Relaxed surfaces of Se2BiSAs (R3m)

Miller indices refer to the conventional cell with roughly a = 3.9 Å, c = 27.8 Å. A slab's termination, or an adsorbate's site, needn't be the most stable one. Unless it was free, the lattice is the bulk crystal's, which may come from another functional.

A (0001) slab (2 As, 2 Bi, 2 S and 4 Se atoms), relaxed in r2SCAN+rVV10 with the first 4 atoms held:
10
Lattice="3.9055 0 0 -1.9528 3.3823 0 0 0 30.4647" pbc="T T F"
As 0 0 12.396
Se 1.953 1.127 13.78
Se 0 2.255 16.685
Bi 0 0 18.369
Se 0 0 7.238
Bi 1.953 1.127 8.916
S 0 2.255 10.803
S 1.953 1.127 20.248
As 0 2.255 21.849
Se 0 0 23.227

A (11-20) slab (6 As, 6 Bi, 6 S and 12 Se atoms), relaxed in r2SCAN+rVV10 with the first 10 atoms held:
30
Lattice="6.7646 0 0 2.2549 9.4549 0 0 0 24.2238" pbc="T T F"
Se 6.765 0.098 11.136
Bi 4.51 1.782 11.136
S 2.255 3.667 11.136
As 6.765 5.264 11.136
Se 4.51 6.647 11.136
Se 3.382 0.098 13.088
Bi 1.127 1.782 13.088
S 5.637 3.667 13.088
As 3.382 5.264 13.088
Se 7.892 6.647 13.088
Se 6.858 0.478 6.827
Bi 4.606 1.915 6.915
S 2.143 3.78 7.242
Se 4.215 6.758 7.326
As 6.193 5.465 7.377
S 5.46 3.69 8.707
Se 3.501 0.324 8.817
As 2.951 5.176 8.828
Bi 1.151 1.838 8.939
Se 7.596 6.656 9.081
Se 4.214 6.656 15.143
Bi 4.533 1.838 15.285
Se 0.119 0.324 15.407
As 6.333 5.176 15.396
S 2.078 3.69 15.517
As 2.811 5.465 16.846
Se 7.598 6.758 16.898
S 5.525 3.78 16.982
Bi 1.224 1.915 17.309
Se 3.476 0.478 17.397

A (01-18) slab (6 As, 6 Bi, 6 S and 12 Se atoms), relaxed in r2SCAN+rVV10 with the first 10 atoms held:
30
Lattice="3.9055 0 0 0 13.067 0 0 0 27.9546" pbc="T T F"
Se 0 8.468 12.125
Bi 1.953 10.465 12.472
S 0 12.607 12.957
As 1.953 1.474 13.243
Se 0 3.253 13.383
Se 1.953 6.134 14.572
Bi 0 8.131 14.919
S 1.953 10.273 15.404
As 0 12.206 15.691
Se 1.953 0.919 15.83
Se 0 0.227 7.211
Bi 1.953 2.266 7.504
S 0 4.316 8.07
As 1.953 6.587 8.456
Se 0 8.153 8.635
Se 1.953 10.87 9.641
Bi 0 12.84 9.966
S 1.953 2.031 10.076
As 0 4.02 10.356
Se 1.953 5.752 10.775
Se 0 3.719 17.424
Bi 1.953 5.74 17.528
S 0 8.001 18.035
As 1.953 10.15 18.263
Se 0 11.884 18.3
Se 1.953 1.463 20.072
Bi 0 3.308 20.163
S 1.953 5.936 20.285
As 0 7.711 20.297
Se 1.953 9.651 20.621

A (0 1 -1 11) slab (6 As, 6 Bi, 6 S and 12 Se atoms), relaxed in r2SCAN+rVV10 with the first 12 atoms held:
30
Lattice="3.9055 0 0 1.9528 15.5948 0 0 0 27.1877" pbc="T T F"
Se 1.953 10.274 11.331
Se 1.953 4.927 11.755
Bi 3.906 12.192 11.987
S 1.953 14.232 12.803
As 1.953 0.502 13.389
Se 3.906 7.585 13.382
Se 3.906 2.237 13.806
Bi 1.953 9.502 14.038
S 3.906 11.542 14.853
Se 1.953 4.895 15.433
As 1.953 13.407 15.44
Se 3.906 15.142 15.856
Se 3.906 0.18 7.214
Bi 1.953 2.149 7.893
S 3.906 4.022 8.795
Se 3.906 12.913 9.223
As 1.953 6.14 9.579
Bi 1.953 14.822 9.815
Se 3.906 7.662 9.97
S 1.953 1.412 10.385
As 3.906 3.305 11.033
Bi 3.906 6.785 16.14
S 1.953 8.878 17.068
Se 3.906 2.09 17.699
As 3.906 10.937 17.69
Se 1.953 12.659 17.962
Bi 1.953 3.889 18.06
S 3.906 6.44 18.942
As 1.953 8.142 19.24
Se 3.906 10.04 19.906
